Relaxed structures from a DFT study of these cases:
- HfCl4 adsorbed on a full inhibitor layer of dichlorodimethylsilane (bound by SiMe2Cl2 + H* → SiC2H6Cl* + HCl; 2.8 per nm²) on amorphous SiO2 with 4.1 OH per nm²
- the reaction O-H* + HfCl4 → O-HfCl3* + HCl at a full inhibitor layer of dichlorodimethylsilane (bound by SiMe2Cl2 + H* → SiC2H6Cl* + HCl; 2.8 per nm²) on amorphous SiO2 with 4.1 OH per nm²
- the reaction O-[C2H6ClSi]* + HfCl4 → O-HfCl3* + [C2H6ClSi]Cl at a full inhibitor layer of dichlorodimethylsilane (bound by SiMe2Cl2 + H* → SiC2H6Cl* + HCl; 2.8 per nm²) on amorphous SiO2 with 4.1 OH per nm²
- HfCl4 adsorbed on a full inhibitor layer of dichlorodimethylsilane (bound by SiMe2Cl2 + H* → SiC2H6Cl* + HCl; 2.8 per nm²), less one molecule per cell, on amorphous SiO2 with 4.1 OH per nm²
- the reaction O-H* + HfCl4 → O-HfCl3* + HCl at a full inhibitor layer of dichlorodimethylsilane (bound by SiMe2Cl2 + H* → SiC2H6Cl* + HCl; 2.8 per nm²), less one molecule per cell, on amorphous SiO2 with 4.1 OH per nm²
- the reaction O-[C2H6ClSi]* + HfCl4 → O-HfCl3* + [C2H6ClSi]Cl at a full inhibitor layer of dichlorodimethylsilane (bound by SiMe2Cl2 + H* → SiC2H6Cl* + HCl; 2.8 per nm²), less one molecule per cell, on amorphous SiO2 with 4.1 OH per nm²

They can include metastable forms and reference structures, such as a clean host or a free molecule. Learned potentials proposed many of the starting structures, and made any amorphous part.

A slab (C8Cl8H32HfO60Si33), relaxed in r2SCAN+rVV10 with the first 34 atoms held:
142
Lattice="12.0481 0 0 -0.1842 12.0409 0 0 0 30" pbc="T T F"
H 6.495 8.504 6
H 1.397 2.37 6.221
H 5.891 4.253 6.189
H 11.44 11.547 6.235
O 0.269 11.591 6.618
O 0.771 2.226 6.933
O 8.161 3.645 7.092
H 10.633 4.226 7.212
Si 6.606 3.958 7.436
Si 6.571 8.685 7.449
Si 0.771 0.764 7.654
O 7.192 10.182 7.744
H 2.94 4.14 7.884
Si 9.444 3.98 8.027
O 5.941 2.668 8.148
O 7.549 7.546 8.092
O 5.076 8.57 8.086
O 2.237 0.405 8.21
O 6.488 5.182 8.481
O 9.145 0.083 8.704
O 11.695 0.874 8.784
O 9.067 5.368 8.81
O 3.884 10.753 8.875
O 9.703 2.679 8.951
Si 7.654 6.183 8.968
Si 7.948 10.878 9.001
Si 3.326 0.06 9.346
Si 10.2 1.178 9.301
Si 4.285 9.267 9.312
O 8.806 9.659 9.647
O 2.968 8.441 9.835
O 6.863 11.426 10.101
O 5.329 9.28 10.562
O 2.308 11.819 10.685
Si 3.012 4.312 9.328
O 3.052 5.905 9.473
O 4.476 1.159 9.662
Si 5.357 2.517 9.659
O 4.363 3.734 9.992
O 1.78 3.652 10.151
O 7.306 6.468 10.512
Si 2.865 7.031 10.584
O 6.535 2.663 10.772
O 10.331 1.084 10.904
Si 9.201 9.477 11.212
O 1.408 6.802 11.264
O 11.724 3.26 11.547
O 10.68 10.034 11.451
O 4.123 7.056 11.619
O 9.055 3.174 11.748
Si 1.287 3.336 11.662
O 9.02 7.964 11.74
Si 7.113 11.479 11.724
Si 10.452 2.345 11.924
Si 4.979 8.419 11.938
O 7.909 0.883 12.025
Si 7.608 2.462 11.966
Si 7.678 7.074 11.954
Si 1.986 0.332 12.109
O 8.201 10.369 12.101
O 1.993 1.965 12.192
O 0.275 11.92 12.273
O 6.423 7.958 12.514
O 1.638 4.597 12.658
Si 1.113 6.141 12.714
Si 11.441 10.662 12.726
O 5.94 11.252 12.826
O 3.994 9.307 12.864
O 7.993 5.878 12.986
O 11.617 6.199 13.24
O 0.37 9.446 13.161
O 2.691 11.63 13.231
O 10.734 1.821 13.419
O 7.106 2.848 13.456
H 5.155 4.775 13.463
O 1.857 7.167 13.748
Si 3.321 10.318 13.942
O 10.426 11.237 13.872
Si 1.118 8.54 14.266
H 3.704 4.927 14.442
Si 10.256 0.687 14.471
C 4.749 4.611 14.463
Si 8.513 5.629 14.495
Si 5.876 11.393 14.465
O 8.687 0.978 14.706
H 4.783 3.542 14.68
O 9.248 4.179 14.676
Si 7.369 1.928 14.794
Si 11.22 6.617 14.782
O 6.123 0.905 14.866
O 9.62 6.767 14.87
O 2.26 9.494 14.866
O 4.447 10.839 14.949
H 10.151 4.171 15.019
O -0.093 8.006 15.218
O 6.98 10.527 15.279
Cl 4.964 7.563 15.439
O 7.271 5.698 15.508
Si 5.645 5.617 15.726
O 11.746 5.445 15.765
O 11.015 0.881 15.874
O 7.272 2.806 16.144
Cl 1.879 0.42 16.24
H 2.502 4.081 16.182
H 7.992 3.428 16.288
H 1.132 3.023 16.449
H 9.256 8.994 16.447
H 11.423 9.935 16.452
H 2.317 7.087 16.728
H 7.922 7.883 16.744
C 1.7 3.843 16.886
Si 7.137 10.165 16.87
Si 12.012 0.272 17.024
Si 0.633 5.319 17.129
C 8.375 8.825 17.064
C 11.528 10.525 17.361
C 5.32 5.183 17.486
C 1.589 6.854 17.51
H 4.796 10.61 17.541
H 0.938 7.718 17.65
H 5.593 4.141 17.659
H 4.263 5.299 17.733
H 5.22 8.903 17.695
Cl 8.02 11.928 17.732
H 2.16 3.485 17.808
C 5.586 9.92 17.834
H 0.323 10.124 17.928
Cl 4.935 1.31 17.972
H 10.625 10.399 17.962
H 8.684 8.718 18.105
H 5.901 5.813 18.162
H 11.926 2.341 18.4
H 2.141 6.695 18.44
C 11.884 1.267 18.567
Cl 11.338 5.035 18.669
H 5.803 10.071 18.894
H 10.932 1.049 19.057
Cl 8.571 2.891 19.123
H 0.641 0.994 19.254
Hf 6.66 1.602 19.504
Cl 5.571 3.085 20.906
Cl 6.761 11.867 20.971

A slab (C8Cl8H32HfO60Si33), relaxed in r2SCAN+rVV10 with the first 34 atoms held:
142
Lattice="12.0481 0 0 -0.1842 12.0409 0 0 0 30" pbc="T T F"
H 6.495 8.504 6
H 1.397 2.37 6.221
H 5.891 4.253 6.189
H 11.44 11.547 6.236
O 0.269 11.591 6.618
O 0.771 2.226 6.933
O 8.161 3.645 7.092
H 10.633 4.226 7.212
Si 6.606 3.958 7.436
Si 6.571 8.685 7.449
Si 0.771 0.764 7.654
O 7.192 10.182 7.744
H 2.94 4.14 7.884
Si 9.444 3.98 8.027
O 5.941 2.668 8.148
O 7.549 7.546 8.092
O 5.076 8.57 8.086
O 2.237 0.405 8.21
O 6.488 5.182 8.481
O 9.145 0.083 8.704
O 11.695 0.874 8.784
O 9.067 5.368 8.81
O 3.884 10.753 8.875
O 9.703 2.679 8.951
Si 7.654 6.183 8.968
Si 7.948 10.878 9.001
Si 3.326 0.06 9.346
Si 10.2 1.178 9.301
Si 4.285 9.267 9.312
O 8.806 9.659 9.647
O 2.968 8.441 9.835
O 6.863 11.426 10.101
O 5.329 9.28 10.562
O 2.308 11.819 10.685
Si 3.016 4.306 9.326
O 3.048 5.9 9.465
O 4.473 1.161 9.661
Si 5.359 2.515 9.66
O 4.37 3.737 9.992
O 1.789 3.631 10.144
O 7.295 6.475 10.508
Si 2.865 7.026 10.576
O 6.536 2.651 10.771
O 10.341 1.094 10.904
Si 9.194 9.477 11.216
O 1.409 6.792 11.258
O 11.725 3.283 11.535
O 10.672 10.029 11.478
O 4.126 7.05 11.608
Si 1.291 3.327 11.655
O 9.013 7.962 11.738
Si 7.112 11.485 11.724
O 9.045 3.181 11.754
Si 10.452 2.365 11.912
Si 7.666 7.078 11.95
Si 4.976 8.415 11.935
O 7.926 0.882 12.024
Si 7.602 2.458 11.974
Si 1.991 0.313 12.118
O 8.187 10.363 12.101
O 1.972 1.947 12.195
O 0.293 11.871 12.305
O 6.415 7.958 12.522
O 1.675 4.584 12.644
Si 1.149 6.125 12.712
Si 11.419 10.647 12.766
O 5.931 11.279 12.821
O 3.994 9.29 12.872
O 7.973 5.881 12.978
O 2.71 11.621 13.238
O 11.658 6.147 13.261
O 0.28 9.403 13.264
O 10.752 1.849 13.405
O 7.072 2.833 13.457
H 4.918 4.78 13.682
O 1.89 7.173 13.723
O 10.406 11.27 13.888
Si 3.339 10.309 13.953
Si 1.128 8.505 14.303
Si 10.268 0.733 14.471
Si 8.496 5.634 14.483
Si 5.903 11.387 14.467
O 9.204 4.171 14.634
O 8.706 1.036 14.711
C 4.681 4.553 14.724
Si 7.362 1.942 14.812
Si 11.226 6.555 14.785
O 9.629 6.76 14.844
O 6.136 0.892 14.91
H 4.827 3.485 14.89
H 10.125 4.122 14.913
H 3.622 4.779 14.875
O 2.259 9.496 14.872
O 4.479 10.813 14.953
O 7.049 10.533 15.223
O -0.01 7.874 15.294
O 7.268 5.716 15.509
Cl 4.911 7.52 15.651
O 11.076 0.964 15.844
O 11.641 5.324 15.769
Si 5.673 5.594 15.882
H 11.413 10.093 16.08
Cl 1.959 0.763 16.241
O 7.268 2.829 16.156
H 7.995 3.447 16.278
H 9.206 8.811 16.452
H 7.766 7.835 16.752
Si 7.268 10.246 16.833
Si 0.05 0.309 16.94
C 11.745 10.513 17.028
H 1.449 3.379 17.123
C 8.298 8.737 17.053
H 0.645 10.047 17.3
H 2.181 4.965 17.366
Si 11.853 5.2 17.393
H 4.983 9.542 17.471
Cl 8.392 11.812 17.628
C 1.375 4.302 17.699
C 5.535 5.173 17.673
H 5.213 11.282 17.684
C 5.689 10.305 17.793
H 10.997 10.252 17.78
Cl 10.167 4.029 17.942
H 5.921 4.169 17.856
H 4.496 5.21 18.006
H 10.772 7.328 18.004
H 0.487 7.463 17.969
H 8.581 8.641 18.103
H 6.105 5.884 18.274
C 11.703 6.817 18.258
C 11.91 1.064 18.613
H 0.141 2.113 18.655
H 1.534 4.081 18.754
H 5.914 10.158 18.852
H 10.877 0.968 18.954
H 0.502 0.519 19.311
H 11.733 6.677 19.34
Cl 8.089 2.457 19.987
Cl 8.542 6.348 19.999
Hf 9.278 4.282 20.765
Cl 11.582 4.086 21.078
Cl 8.574 4.363 22.954

A slab (C8Cl4H32O60Si33), relaxed in r2SCAN+rVV10 with the first 34 atoms held:
137
Lattice="12.0481 0 0 -0.1842 12.0409 0 0 0 27.5" pbc="T T F"
H 6.495 8.504 6
H 1.397 2.37 6.221
H 5.891 4.253 6.189
H 11.44 11.547 6.235
O 0.269 11.591 6.618
O 0.771 2.226 6.933
O 8.161 3.645 7.092
H 10.633 4.226 7.212
Si 6.606 3.958 7.436
Si 6.571 8.685 7.449
Si 0.771 0.764 7.654
O 7.192 10.182 7.743
H 2.94 4.14 7.884
Si 9.444 3.98 8.027
O 5.941 2.668 8.148
O 7.549 7.546 8.092
O 5.076 8.57 8.086
O 2.237 0.405 8.21
O 6.488 5.182 8.481
O 9.145 0.083 8.704
O 11.695 0.874 8.784
O 9.067 5.368 8.81
O 3.884 10.753 8.875
O 9.703 2.679 8.951
Si 7.654 6.183 8.968
Si 7.948 10.878 9
Si 3.326 0.06 9.347
Si 10.2 1.178 9.301
Si 4.285 9.267 9.312
O 8.806 9.659 9.647
O 2.968 8.441 9.835
O 6.863 11.426 10.101
O 5.329 9.28 10.562
O 2.308 11.819 10.685
Si 3.015 4.305 9.327
O 3.047 5.9 9.466
O 4.473 1.161 9.661
Si 5.359 2.515 9.659
O 4.371 3.738 9.992
O 1.79 3.629 10.144
O 7.293 6.476 10.507
Si 2.864 7.026 10.576
O 6.537 2.651 10.77
O 10.342 1.095 10.904
Si 9.194 9.476 11.215
O 1.408 6.79 11.258
O 11.726 3.284 11.535
O 10.672 10.027 11.48
O 4.125 7.05 11.608
Si 1.292 3.326 11.656
O 9.012 7.961 11.736
Si 7.113 11.486 11.724
O 9.046 3.181 11.75
Si 10.453 2.367 11.912
Si 7.666 7.077 11.948
Si 4.977 8.414 11.934
O 7.926 0.883 12.026
Si 7.603 2.459 11.972
Si 1.99 0.311 12.119
O 8.186 10.362 12.101
O 1.969 1.944 12.195
O 0.295 11.862 12.31
O 6.415 7.957 12.522
O 1.68 4.583 12.643
Si 1.151 6.123 12.714
Si 11.415 10.643 12.772
O 5.934 11.28 12.824
O 3.997 9.29 12.874
O 7.972 5.879 12.974
O 2.714 11.62 13.236
O 11.663 6.142 13.268
O 0.266 9.396 13.281
O 10.753 1.846 13.404
O 7.072 2.839 13.453
H 4.918 4.81 13.665
O 1.896 7.174 13.719
O 10.399 11.272 13.888
Si 3.34 10.307 13.953
Si 1.128 8.497 14.31
Si 10.263 0.735 14.471
Si 8.498 5.639 14.479
Si 5.901 11.397 14.468
O 9.21 4.178 14.617
O 8.703 1.042 14.717
C 4.682 4.578 14.706
Si 7.361 1.951 14.809
Si 11.226 6.542 14.794
O 9.63 6.768 14.841
O 6.131 0.904 14.906
H 4.83 3.51 14.867
H 3.623 4.803 14.86
O 2.26 9.495 14.871
H 10.095 4.137 15.001
O 4.479 10.816 14.954
O 7.047 10.552 15.237
O 0.003 7.853 15.307
O 7.269 5.737 15.505
Cl 4.913 7.541 15.656
O 11.067 0.959 15.848
O 11.613 5.304 15.775
Si 5.674 5.612 15.869
H 11.427 10.096 16.047
Cl 1.96 0.792 16.191
O 7.262 2.839 16.153
H 8.008 3.428 16.307
H 9.194 8.825 16.522
H 7.734 7.858 16.725
Si 7.249 10.267 16.848
Si 0.07 0.307 16.915
C 11.774 10.509 16.992
C 8.259 8.745 17.079
H 1.453 3.43 17.199
H 0.677 10.04 17.247
H 2.098 5.053 17.445
Si 11.746 5.156 17.412
H 4.952 9.584 17.459
C 5.526 5.182 17.658
H 5.196 11.32 17.686
Cl 8.382 11.82 17.66
H 5.874 4.163 17.831
C 1.317 4.355 17.762
H 11.036 10.243 17.753
C 5.662 10.338 17.794
Cl 10.14 3.954 17.955
H 4.491 5.259 17.994
H 10.578 7.249 17.972
H 0.282 7.461 18.041
H 8.494 8.618 18.139
H 6.127 5.866 18.261
C 11.514 6.774 18.272
C 11.964 1.033 18.604
H 0.129 2.097 18.642
H 1.464 4.147 18.823
H 5.875 10.182 18.855
H 10.955 0.871 18.99
H 0.621 0.518 19.261
H 11.483 6.62 19.353

A slab (C8Cl4H32O60Si33), relaxed in r2SCAN+rVV10 with the first 34 atoms held:
137
Lattice="12.0481 0 0 -0.1842 12.0409 0 0 0 27.5" pbc="T T F"
H 6.495 8.504 6
H 1.397 2.37 6.221
H 5.891 4.253 6.189
H 11.44 11.547 6.235
O 0.269 11.591 6.618
O 0.771 2.226 6.933
O 8.161 3.645 7.092
H 10.633 4.226 7.212
Si 6.606 3.958 7.436
Si 6.571 8.685 7.449
Si 0.771 0.764 7.654
O 7.192 10.182 7.743
H 2.94 4.14 7.884
Si 9.444 3.98 8.027
O 5.941 2.668 8.148
O 7.549 7.546 8.092
O 5.076 8.57 8.086
O 2.237 0.405 8.21
O 6.488 5.182 8.481
O 9.145 0.083 8.704
O 11.695 0.874 8.784
O 9.067 5.368 8.81
O 3.884 10.753 8.875
O 9.703 2.679 8.951
Si 7.654 6.183 8.968
Si 7.948 10.878 9
Si 3.326 0.06 9.347
Si 10.2 1.178 9.301
Si 4.285 9.267 9.312
O 8.806 9.659 9.647
O 2.968 8.441 9.835
O 6.863 11.426 10.101
O 5.329 9.28 10.562
O 2.308 11.819 10.685
Si 3.017 4.309 9.328
O 3.059 5.903 9.468
O 4.475 1.159 9.662
Si 5.36 2.514 9.661
O 4.369 3.734 9.994
O 1.786 3.65 10.152
O 7.294 6.473 10.509
Si 2.866 7.028 10.578
O 6.534 2.652 10.779
O 10.33 1.084 10.904
Si 9.195 9.472 11.213
O 1.407 6.797 11.251
O 11.718 3.265 11.529
O 10.676 10.023 11.455
O 4.121 7.055 11.617
Si 1.28 3.334 11.657
O 9.011 7.959 11.739
Si 7.114 11.479 11.724
O 9.048 3.174 11.76
Si 10.45 2.349 11.919
Si 4.973 8.42 11.937
O 7.922 0.877 12.028
Si 7.605 2.453 11.978
Si 7.665 7.075 11.951
Si 1.984 0.326 12.111
O 8.193 10.36 12.101
O 1.979 1.961 12.195
O 0.277 11.903 12.273
O 6.412 7.954 12.523
O 1.622 4.595 12.657
Si 1.105 6.141 12.7
Si 11.433 10.654 12.73
O 5.937 11.265 12.825
O 3.988 9.304 12.862
O 7.97 5.873 12.979
O 11.604 6.215 13.211
O 0.347 9.434 13.186
O 2.685 11.629 13.241
O 10.75 1.831 13.412
H 5.102 4.981 13.388
O 7.098 2.827 13.469
O 1.856 7.16 13.736
Si 3.325 10.315 13.947
O 10.418 11.243 13.866
Si 1.118 8.525 14.273
C 4.733 4.696 14.376
H 3.672 4.952 14.408
Si 10.278 0.698 14.469
H 4.833 3.616 14.484
Si 8.48 5.655 14.495
Si 5.896 11.38 14.469
O 8.716 1.004 14.723
O 9.212 4.208 14.701
Si 7.378 1.923 14.818
Si 11.193 6.615 14.751
O 9.596 6.798 14.842
O 6.143 0.885 14.908
O 2.262 9.483 14.866
O 4.461 10.827 14.946
H 10.119 4.209 15.033
O -0.075 7.961 15.233
O 7.015 10.515 15.253
O 7.231 5.735 15.501
Cl 4.895 7.574 15.593
O 11.664 5.396 15.708
Si 5.605 5.622 15.713
O 11.099 0.889 15.84
H 2.372 4.042 16.115
O 7.28 2.818 16.155
H 7.971 3.483 16.234
H 1.031 2.931 16.318
H 11.201 9.953 16.258
Cl 1.931 0.333 16.388
H 9.082 8.748 16.542
C 1.575 3.741 16.802
H 2.113 6.994 16.933
H 7.607 7.841 16.858
Si 7.174 10.249 16.875
Si 12.001 0.179 17.012
Si 0.467 5.173 17.107
C 8.174 8.727 17.144
C 11.464 10.42 17.206
C 5.263 5.056 17.435
H 4.878 9.537 17.472
H 5.557 4.012 17.558
H 0.298 9.913 17.599
H 5.078 11.284 17.637
H 2.042 3.348 17.705
H 4.2 5.153 17.66
C 1.358 6.691 17.664
Cl 8.252 11.845 17.679
H 0.678 7.527 17.827
C 5.567 10.319 17.787
H 10.633 10.271 17.896
H 5.817 5.664 18.153
H 8.456 8.636 18.195
H 0.059 2.141 18.524
Cl 11.072 4.725 18.521
C 11.824 1.094 18.602
H 1.87 6.478 18.605
H 10.788 1.048 18.943
H 5.767 10.207 18.855
H 0.406 0.624 19.361

A slab (C8Cl4H32O60Si33), relaxed in r2SCAN+rVV10 with the first 34 atoms held:
137
Lattice="12.0481 0 0 -0.1842 12.0409 0 0 0 27.5" pbc="T T F"
H 6.495 8.504 6
H 1.397 2.37 6.221
H 5.891 4.253 6.189
H 11.44 11.547 6.235
O 0.269 11.591 6.618
O 0.771 2.226 6.933
O 8.161 3.645 7.092
H 10.633 4.226 7.212
Si 6.606 3.958 7.436
Si 6.571 8.685 7.449
Si 0.771 0.764 7.654
O 7.192 10.182 7.743
H 2.94 4.14 7.884
Si 9.444 3.98 8.027
O 5.941 2.668 8.148
O 7.549 7.546 8.092
O 5.076 8.57 8.086
O 2.237 0.405 8.21
O 6.488 5.182 8.481
O 9.145 0.083 8.704
O 11.695 0.874 8.784
O 9.067 5.368 8.81
O 3.884 10.753 8.875
O 9.703 2.679 8.951
Si 7.654 6.183 8.968
Si 7.948 10.878 9
Si 3.326 0.06 9.347
Si 10.2 1.178 9.301
Si 4.285 9.267 9.312
O 8.806 9.659 9.647
O 2.968 8.441 9.835
O 6.863 11.426 10.101
O 5.329 9.28 10.562
O 2.308 11.819 10.685
Si 3.022 4.31 9.331
O 3.047 5.903 9.482
O 4.478 1.161 9.666
Si 5.366 2.515 9.663
O 4.379 3.739 9.994
O 1.797 3.635 10.151
O 7.299 6.475 10.511
Si 2.857 7.032 10.592
O 6.559 2.66 10.77
O 10.331 1.072 10.901
Si 9.209 9.478 11.21
O 1.405 6.798 11.281
O 10.688 10.031 11.446
O 11.741 3.243 11.538
O 4.121 7.06 11.621
Si 1.307 3.329 11.666
O 9.022 7.963 11.727
Si 7.117 11.47 11.725
O 9.08 3.159 11.847
Si 10.491 2.31 11.928
Si 7.664 7.102 11.946
Si 4.969 8.427 11.939
O 7.941 0.867 12.002
Si 7.609 2.433 11.981
Si 1.997 0.324 12.117
O 8.201 10.358 12.101
O 2.004 1.957 12.2
O 0.286 11.909 12.276
O 6.417 7.985 12.515
O 1.657 4.589 12.656
Si 1.122 6.13 12.737
Si 11.455 10.645 12.726
O 5.951 11.278 12.838
O 3.989 9.31 12.867
O 7.955 5.927 13.001
O 0.385 9.431 13.154
O 2.702 11.633 13.244
O 11.635 6.16 13.284
O 10.774 1.8 13.422
O 7.091 2.796 13.468
H 5.147 4.841 13.544
H 9.345 3.828 13.714
O 1.876 7.164 13.754
O 10.435 11.221 13.866
Si 3.329 10.317 13.958
Si 1.124 8.53 14.276
Si 10.287 0.669 14.479
C 4.772 4.637 14.55
Si 8.501 5.688 14.503
Si 5.906 11.374 14.486
O 9.26 4.25 14.579
H 3.72 4.93 14.568
O 8.719 0.988 14.691
H 4.832 3.563 14.73
Si 7.384 1.904 14.829
Si 11.225 6.588 14.826
O 6.145 0.878 14.942
O 9.627 6.797 14.893
O 2.261 9.496 14.875
O 4.472 10.817 14.956
O -0.083 7.997 15.221
O 7.035 10.513 15.258
O 7.302 5.732 15.568
Cl 4.961 7.565 15.601
Si 5.682 5.623 15.819
O 11.073 0.852 15.862
O 11.776 5.483 15.85
O 7.339 2.82 16.153
H 8.084 3.422 16.25
Cl 1.936 0.478 16.33
H 11.449 9.929 16.404
H 2.513 4.209 16.454
H 9.183 8.826 16.547
H 1.179 3.083 16.608
H 7.741 7.854 16.816
Si 7.222 10.249 16.88
Si 12.04 0.248 17.036
C 1.677 3.919 17.097
H 2.15 7.185 17.055
C 8.266 8.756 17.132
Si 0.527 5.344 17.274
C 11.609 10.485 17.327
H 4.932 9.515 17.484
C 5.397 5.141 17.576
H 5.685 4.1 17.733
H 5.131 11.261 17.676
Cl 8.279 11.865 17.673
H 4.346 5.26 17.843
C 1.378 6.905 17.779
H 0.449 10.077 17.816
C 5.621 10.294 17.806
H 0.676 7.734 17.869
H 2.086 3.569 18.046
H 10.746 10.322 17.975
H 5.989 5.772 18.242
H 8.535 8.653 18.185
H 11.906 2.297 18.428
C 11.836 1.223 18.586
Cl 11.118 4.946 18.693
H 1.862 6.76 18.747
H 5.831 10.166 18.871
H 10.854 1.013 19.016
H 0.548 0.931 19.313

A slab (C8Cl8H32HfO60Si33), relaxed in r2SCAN+rVV10 with the first 34 atoms held:
142
Lattice="12.0481 0 0 -0.1842 12.0409 0 0 0 30" pbc="T T F"
H 6.495 8.504 6
H 1.397 2.37 6.221
H 5.891 4.253 6.189
H 11.44 11.547 6.235
O 0.269 11.591 6.618
O 0.771 2.226 6.933
O 8.161 3.645 7.092
H 10.633 4.226 7.212
Si 6.606 3.958 7.436
Si 6.571 8.685 7.449
Si 0.771 0.764 7.654
O 7.192 10.182 7.744
H 2.94 4.14 7.884
Si 9.444 3.98 8.027
O 5.941 2.668 8.148
O 7.549 7.546 8.092
O 5.076 8.57 8.086
O 2.237 0.405 8.21
O 6.488 5.182 8.481
O 9.145 0.083 8.704
O 11.695 0.874 8.784
O 9.067 5.368 8.81
O 3.884 10.753 8.875
O 9.703 2.679 8.951
Si 7.654 6.183 8.968
Si 7.948 10.878 9.001
Si 3.326 0.06 9.346
Si 10.2 1.178 9.301
Si 4.285 9.267 9.312
O 8.806 9.659 9.647
O 2.968 8.441 9.835
O 6.863 11.426 10.101
O 5.329 9.28 10.562
O 2.308 11.819 10.685
Si 3.011 4.311 9.331
O 3.014 5.902 9.49
O 4.477 1.165 9.668
Si 5.365 2.521 9.671
O 4.375 3.747 9.989
O 1.789 3.625 10.146
O 7.317 6.469 10.514
Si 2.837 7.036 10.598
O 6.535 2.671 10.814
O 10.307 1.06 10.903
Si 9.226 9.492 11.202
O 1.387 6.801 11.299
O 10.706 10.055 11.41
O 11.737 3.214 11.542
O 4.117 7.061 11.607
Si 1.303 3.322 11.663
O 9.046 7.979 11.723
Si 7.111 11.456 11.723
Si 10.48 2.292 11.935
O 9.071 3.144 11.859
Si 7.699 7.102 11.942
Si 4.974 8.419 11.935
O 7.891 0.863 12.046
Si 7.594 2.435 12.024
Si 2.009 0.333 12.117
O 8.226 10.374 12.098
O 2.025 1.964 12.2
O 0.291 11.937 12.276
O 6.429 7.961 12.5
O 1.639 4.586 12.65
Si 11.473 10.653 12.696
H 5.534 5.133 12.797
Si 1.095 6.121 12.753
O 3.971 9.294 12.85
O 5.939 11.2 12.813
O 8.06 5.923 12.976
O 0.419 9.438 13.082
O 2.719 11.635 13.235
O 11.62 6.112 13.344
O 10.748 1.788 13.435
O 7.157 2.811 13.545
H 3.94 5.278 13.527
C 4.947 4.892 13.681
H 9.341 3.699 13.785
H 4.877 3.806 13.766
O 1.852 7.162 13.761
O 10.45 11.196 13.847
Si 3.321 10.306 13.944
Si 1.105 8.544 14.242
Si 10.3 0.631 14.49
Si 8.504 5.649 14.504
Si 5.9 11.323 14.457
O 9.355 4.239 14.586
O 8.734 0.944 14.728
O 6.14 0.834 14.867
Si 7.391 1.853 14.879
Si 11.23 6.592 14.88
O 2.234 9.51 14.857
O 4.473 10.775 14.946
O 9.619 6.722 14.998
O 11.9 8.059 15.15
O 7.037 10.483 15.241
Si 5.558 5.579 15.283
O 7.202 5.601 15.435
Cl 5.046 7.59 15.412
O 11.106 0.805 15.858
H 9.773 3.706 16.025
O 11.892 5.606 15.973
Cl 1.988 0.666 16.232
O 7.374 2.689 16.236
H 11.521 9.925 16.249
H 3.576 4.772 16.333
H 2.603 6.943 16.489
C 4.629 4.729 16.627
H 9.206 8.844 16.58
H 4.892 3.673 16.696
H 7.775 7.85 16.862
Si 7.197 10.22 16.863
Si 0.102 0.217 16.982
H 1.553 8.19 17.167
C 8.282 8.771 17.155
C 11.75 10.442 17.176
Cl 10.047 3.408 17.311
C 1.919 7.176 17.307
Si 0.552 5.936 17.441
H 1.321 3.593 17.452
H 4.956 9.426 17.489
H 4.735 5.184 17.609
H 0.596 9.998 17.615
H 5.06 11.189 17.611
Cl 8.271 11.876 17.656
C 5.6 10.256 17.781
H 10.922 10.265 17.867
Hf 7.555 2.792 18.205
C 1.158 4.368 18.204
H 2.5 7.156 18.232
H 8.542 8.691 18.212
C 12.002 0.988 18.642
Cl 11.117 6.772 18.614
H 0.195 2.044 18.672
H 2.105 4.542 18.718
Cl 5.49 1.852 18.767
Cl 7.242 5.027 18.757
H 0.444 4 18.939
H 5.809 10.182 18.851
H 10.998 0.846 19.045
H 0.656 0.466 19.299
Cl 8.831 2.109 20.076
